Relaxed point defects in Ga3FO4 (Pnnm)

Each is one defect in a periodic cell, named by the atoms that it adds and removes. Nearby atoms may have rearranged, and its site needn't be the most stable one. Unless it was free, the lattice is the bulk crystal's, which may come from another functional.

One interstitial H atom (F8Ga24HO32, charge +1), loosely relaxed in r2SCAN:
65
Lattice="7.8757 0 5.9043 -7.8757 0 5.9043 0 -8.942 5.9043" pbc="T T T"
O 0.653 -1.149 2.951
Ga -2.717 -0.746 2.955
Ga 0.015 -0.001 4.347
O 2.218 -3.491 4.395
O -1.696 -0.991 4.462
F -0.603 -7.905 5.885
O 0.579 -5.552 5.87
Ga -1.223 -5.185 5.922
Ga 1.2 -3.748 5.898
O -0.605 -3.39 5.939
O -3.298 -3.308 5.919
O 4.572 -3.309 5.892
Ga -1.912 -2.109 5.901
Ga 5.961 -2.114 5.914
F 0.687 -1.112 5.885
O 1.732 -7.96 7.344
Ga -3.945 -4.476 7.316
Ga 3.919 -4.45 7.297
O 6.175 -0.99 7.348
O -2.244 -5.47 7.412
O -5.654 -3.493 7.411
O 2.21 -3.491 7.411
O -1.677 -0.987 7.367
Ga 0.041 -0.085 7.392
Ga 0.012 -8.94 7.463
Ga 2.749 -8.227 8.853
O -3.32 -7.88 8.86
O 4.589 -7.946 8.859
O -0.634 -7.787 8.858
Ga -2.022 -6.582 8.859
Ga 5.688 -6.515 8.857
F -4.573 -5.558 8.856
F 3.367 -5.59 8.857
F -3.295 -3.375 8.855
F 4.542 -3.381 8.854
Ga -5.862 -2.378 8.853
Ga 2.042 -2.374 8.856
O -4.548 -1.093 8.851
O 0.656 -1.133 8.856
O 3.338 -1.075 8.86
Ga -2.745 -0.846 8.856
O -6.221 -7.896 10.307
O -2.244 -5.468 10.303
O 5.631 -5.434 10.319
O 2.211 -3.489 10.302
O -1.68 -0.997 10.347
Ga 0.037 -0.097 10.324
O 1.736 -7.962 10.365
Ga -3.948 -4.472 10.394
Ga 3.921 -4.444 10.415
F -0.602 -7.901 11.826
Ga -5.979 -6.826 11.812
Ga 1.902 -6.829 11.801
O -4.604 -5.611 11.806
O 0.583 -5.555 11.836
O 3.275 -5.611 11.806
Ga -1.219 -5.19 11.791
Ga 1.202 -3.751 11.816
O -0.604 -3.394 11.784
F 0.689 -1.115 11.83
O 1.665 -7.902 13.303
O -2.245 -5.438 13.296
Ga 2.76 -8.218 14.761
O -0.585 -7.624 14.764
H 0.221 -7.089 14.795

One interstitial H atom (F8Ga24HO32, charge -1), loosely relaxed in r2SCAN:
65
Lattice="7.8757 0 5.9043 -7.8757 0 5.9043 0 -8.942 5.9043" pbc="T T T"
Ga 0.064 -0.112 1.51
O 0.733 -1.261 2.918
Ga -2.542 -0.455 2.94
Ga 0.078 -0.139 4.347
O 2.256 -3.484 4.404
O -1.65 -1.06 4.459
O 0.599 -5.511 5.805
F -0.529 -7.894 5.877
Ga -1.211 -5.165 5.915
Ga 1.223 -3.698 5.913
O -3.294 -3.322 5.896
O 4.6 -3.34 5.873
Ga -1.922 -2.114 5.921
Ga 5.962 -2.119 5.872
F 0.757 -1.136 5.911
O -0.588 -3.376 5.986
O 1.724 -7.965 7.338
O -2.328 -5.528 7.304
Ga -3.96 -4.552 7.273
Ga 3.945 -4.46 7.297
O -1.654 -0.968 7.34
O 6.209 -1.021 7.302
O -5.631 -3.518 7.352
O 2.277 -3.417 7.391
Ga 2.77 -8.222 8.821
O -0.733 -8.097 8.845
Ga 5.892 -6.558 8.85
Ga -1.569 -6.353 8.833
F -4.709 -5.578 8.838
H -0.153 -5.588 8.777
F 3.318 -5.544 8.832
F -3.351 -3.459 8.83
F 4.565 -3.375 8.826
Ga -5.731 -2.417 8.817
Ga 2.211 -2.237 8.821
O -4.462 -1.079 8.792
O 0.725 -1.142 8.828
O 3.487 -0.916 8.813
Ga -2.655 -0.689 8.845
O 4.573 -7.845 8.871
O -3.184 -7.643 8.869
Ga 0.096 -0.002 10.232
O 1.737 -7.998 10.321
O -6.093 -7.925 10.323
O 5.683 -5.42 10.275
O 2.281 -3.404 10.26
O -1.645 -0.995 10.336
O -2.293 -5.49 10.351
Ga -3.949 -4.544 10.388
Ga 3.963 -4.442 10.366
O 3.251 -5.617 11.711
Ga 1.233 -3.735 11.727
F -0.519 -7.919 11.787
Ga -6.001 -6.823 11.796
Ga 1.879 -6.837 11.751
O -4.609 -5.628 11.839
O 0.589 -5.535 11.777
Ga -1.221 -5.157 11.782
O -0.573 -3.375 11.778
F 0.74 -1.115 11.757
O 1.78 -7.906 13.249
Ga 0.089 -8.932 13.346
O -2.205 -5.449 13.308
Ga 2.896 -8.02 14.735
O -0.616 -7.793 14.746

One interstitial H atom (F8Ga24HO32, atomic moments summing to 0.5 μB), relaxed in r2SCAN:
65
Lattice="7.8757 0 5.9043 -7.8757 0 5.9043 0 -8.942 5.9043" pbc="T T T"
Ga 0.035 0.001 1.518
O 0.685 -1.155 2.922
Ga -2.686 -0.72 2.937
Ga 0.048 -0.018 4.338
O 2.263 -3.469 4.375
O -1.671 -1 4.439
O 0.633 -5.535 5.844
F -0.584 -7.863 5.878
Ga -1.179 -5.198 5.892
Ga 1.24 -3.727 5.876
O -0.569 -3.397 5.913
O -3.255 -3.325 5.886
O 4.619 -3.322 5.889
Ga -1.877 -2.11 5.895
F 0.674 -1.09 5.884
O 1.743 -7.939 7.325
Ga -3.915 -4.481 7.29
Ga 3.964 -4.478 7.292
O -1.678 -0.98 7.333
O 6.201 -0.981 7.331
O -2.206 -5.468 7.387
O -5.616 -3.487 7.38
O 2.262 -3.483 7.383
Ga 2.771 -8.203 8.822
O -0.611 -7.806 8.839
Ga -1.972 -6.57 8.846
Ga 5.886 -6.583 8.849
F -4.543 -5.557 8.836
F 3.336 -5.555 8.836
H 0.275 -5.342 8.764
F -3.281 -3.389 8.834
F 4.599 -3.388 8.832
Ga -5.802 -2.359 8.821
Ga 2.079 -2.346 8.821
O 0.681 -1.153 8.826
O -4.501 -1.067 8.803
O 3.378 -1.053 8.8
Ga -2.689 -0.734 8.847
O -3.288 -7.856 8.858
O 4.58 -7.869 8.864
Ga 0.052 -0.009 10.239
O -6.121 -7.957 10.331
O 1.749 -7.961 10.33
O -2.199 -5.453 10.291
O 5.683 -5.454 10.286
O 2.268 -3.462 10.276
O -1.669 -0.999 10.344
Ga -3.903 -4.463 10.382
Ga 3.976 -4.464 10.378
O 0.633 -5.534 11.75
F -0.585 -7.863 11.785
Ga -5.94 -6.826 11.773
Ga 1.934 -6.826 11.768
O -4.552 -5.622 11.784
O 3.322 -5.621 11.777
Ga -1.178 -5.201 11.798
Ga 1.242 -3.727 11.772
O -0.568 -3.399 11.821
Ga -1.873 -2.112 11.798
F 0.676 -1.09 11.784
O 1.746 -7.938 13.226
Ga 0.033 -8.935 13.33
O -2.196 -5.468 13.299
Ga 2.777 -8.183 14.723
O -0.607 -7.793 14.744
